Relaxed structures: ZrCu2Si2

In ZrCu2Si2, a fraction x of the Si atoms was replaced by Ge. Every composition used one cell of 10 atoms with 4 of these sites, and the atoms and the lattice relaxed.

ZrCu2Si2 (Fmmm), relaxed in LDA (VASP):
{"group": "Fmmm", "cell": {"a": 5.23, "b": 5.231, "c": 10.068}, "sites": [["Cu", "8f", 0.25, 0.25, 0.25], ["Si", "8i", 0, 0, 0.3875], ["Zr", "4a", 0, 0, 0]]}

ZrCu2Si2 (Fmmm), relaxed in r2SCAN+SOC (our DFT code):
{"group": "Fmmm", "cell": {"a": 5.296, "b": 5.298, "c": 10.154}, "sites": [["Cu", "8f", 0.25, 0.25, 0.25], ["Si", "8i", 0, 0, 0.3876], ["Zr", "4a", 0, 0, 0]]}

ZrCu2Si2 (Fmmm), relaxed in TM (VASP):
{"group": "Fmmm", "cell": {"a": 5.254, "b": 5.255, "c": 10.156}, "sites": [["Cu", "8f", 0.25, 0.25, 0.25], ["Si", "8i", 0, 0, 0.3883], ["Zr", "4a", 0, 0, 0]]}

ZrCu2Si2 (Fmmm), relaxed in HSE06 (our DFT code):
{"group": "Fmmm", "cell": {"a": 5.291, "b": 5.295, "c": 10.238}, "sites": [["Cu", "8f", 0.25, 0.25, 0.25], ["Si", "8i", 0, 0, 0.389], ["Zr", "4a", 0, 0, 0]]}

Zr2Cu4Si3Ge (Amm2), relaxed in PBEsol (our DFT code) (doubtful: it relaxed to a cell whose proportions differ from the given one's by over 8%):
{"group": "Amm2", "cell": {"a": 5.29, "b": 5.287, "c": 10.231}, "sites": [["Cu", "8f", 0.2446, 0.2471, 0.7521], ["Ge", "2b", 0.5, 0, 0.1113], ["Si", "2a", 0, 0, 0.3887], ["Si", "2a", 0, 0, 0.6114], ["Si", "2b", 0.5, 0, 0.8839], ["Zr", "2a", 0, 0, 0.9985], ["Zr", "2b", 0.5, 0, 0.4977]]}

Zr2Cu4Si3Ge (Amm2), relaxed in r2SCAN+SOC (our DFT code):
{"group": "Amm2", "cell": {"a": 5.326, "b": 5.324, "c": 10.248}, "sites": [["Cu", "8f", 0.2441, 0.2467, 0.2477], ["Ge", "2b", 0.5, 0, 0.8885], ["Si", "2a", 0, 0, 0.3886], ["Si", "2a", 0, 0, 0.6116], ["Si", "2b", 0.5, 0, 0.1164], ["Zr", "2a", 0, 0, 0.0015], ["Zr", "2b", 0.5, 0, 0.5024]]}

ZrCu2SiGe (Cmcm), relaxed in PBEsol (our DFT code) (doubtful: it relaxed to a cell whose proportions differ from the given one's by over 8%):
{"group": "Cmcm", "cell": {"a": 5.318, "b": 10.324, "c": 5.309}, "sites": [["Cu", "8e", 0.2434, 0.5, 0], ["Ge", "4c", 0, 0.1393, 0.25], ["Si", "4c", 0, 0.3648, 0.25], ["Zr", "4c", 0, 0.2494, 0.75]]}

ZrCu2SiGe (Cmcm), relaxed in LDA (VASP):
{"group": "Cmcm", "cell": {"a": 5.288, "b": 10.26, "c": 5.277}, "sites": [["Cu", "8e", 0.2431, 0.5, 0], ["Ge", "4c", 0, 0.1387, 0.25], ["Si", "4c", 0, 0.3652, 0.25], ["Zr", "4c", 0, 0.2495, 0.75]]}

ZrCu2SiGe (Cmcm), relaxed in r2SCAN+SOC (our DFT code):
{"group": "Cmcm", "cell": {"a": 5.359, "b": 10.347, "c": 5.345}, "sites": [["Cu", "8e", 0.2424, 0.5, 0], ["Ge", "4c", 0, 0.1389, 0.25], ["Si", "4c", 0, 0.3648, 0.25], ["Zr", "4c", 0, 0.2494, 0.75]]}

ZrCu2SiGe (Cmcm), relaxed in TM (VASP):
{"group": "Cmcm", "cell": {"a": 5.312, "b": 10.334, "c": 5.305}, "sites": [["Cu", "8e", 0.2435, 0.5, 0], ["Ge", "4c", 0, 0.1396, 0.25], ["Si", "4c", 0, 0.3642, 0.25], ["Zr", "4c", 0, 0.2495, 0.75]]}

ZrCu2SiGe (Cmcm), relaxed in HSE06 (our DFT code):
{"group": "Cmcm", "cell": {"a": 5.348, "b": 10.437, "c": 5.343}, "sites": [["Cu", "8e", 0.2436, 0.5, 0], ["Ge", "4c", 0, 0.1405, 0.25], ["Si", "4c", 0, 0.3638, 0.25], ["Zr", "4c", 0, 0.2491, 0.75]]}

Zr2Cu4SiGe3 (Amm2), relaxed in PBEsol (our DFT code) (doubtful: it relaxed to a cell whose proportions differ from the given one's by over 8%):
{"group": "Amm2", "cell": {"a": 5.337, "b": 5.332, "c": 10.436}, "sites": [["Cu", "8f", 0.2563, 0.2463, 0.7523], ["Ge", "2a", 0, 0, 0.3854], ["Ge", "2a", 0, 0, 0.6141], ["Ge", "2b", 0.5, 0, 0.1098], ["Si", "2b", 0.5, 0, 0.8864], ["Zr", "2a", 0, 0, 0.9976], ["Zr", "2b", 0.5, 0, 0.4973]]}

Zr2Cu4SiGe3 (Amm2), relaxed in r2SCAN+SOC (our DFT code):
{"group": "Amm2", "cell": {"a": 5.375, "b": 5.373, "c": 10.465}, "sites": [["Cu", "8f", 0.2567, 0.2456, 0.2475], ["Ge", "2a", 0, 0, 0.3859], ["Ge", "2a", 0, 0, 0.6151], ["Ge", "2b", 0.5, 0, 0.8901], ["Si", "2b", 0.5, 0, 0.1136], ["Zr", "2a", 0, 0, 0.0026], ["Zr", "2b", 0.5, 0, 0.5028]]}

ZrCu2Ge2 (Fmmm), relaxed in r2SCAN (our DFT code):
{"group": "Fmmm", "cell": {"a": 5.393, "b": 5.396, "c": 10.589}, "sites": [["Cu", "8f", 0.25, 0.25, 0.25], ["Ge", "8i", 0, 0, 0.3867], ["Zr", "4a", 0, 0, 0]]}

ZrCu2Ge2 (Fmmm), relaxed in PBEsol (our DFT code) (doubtful: it relaxed to a cell whose proportions differ from the given one's by over 8%):
{"group": "Fmmm", "cell": {"a": 5.352, "b": 5.354, "c": 10.559}, "sites": [["Cu", "8f", 0.25, 0.25, 0.25], ["Ge", "8i", 0, 0, 0.3869], ["Zr", "4a", 0, 0, 0]]}

ZrCu2Ge2 (Fmmm), relaxed in LDA (VASP):
{"group": "Fmmm", "cell": {"a": 5.322, "b": 5.323, "c": 10.492}, "sites": [["Cu", "8f", 0.25, 0.25, 0.25], ["Ge", "8i", 0, 0, 0.3863], ["Zr", "4a", 0, 0, 0]]}

ZrCu2Ge2 (Fmmm), relaxed in r2SCAN+SOC (our DFT code):
{"group": "Fmmm", "cell": {"a": 5.393, "b": 5.396, "c": 10.587}, "sites": [["Cu", "8f", 0.25, 0.25, 0.25], ["Ge", "8i", 0, 0, 0.3867], ["Zr", "4a", 0, 0, 0]]}

ZrCu2Ge2 (started in Fmmm), relaxed in HSE06 (our DFT code):
{"group": "I4/mmm", "cell": {"a": 3.811, "c": 10.673}, "sites": [["Cu", "4d", 0, 0.5, 0.25], ["Ge", "4e", 0, 0, 0.388], ["Zr", "2a", 0, 0, 0]]}
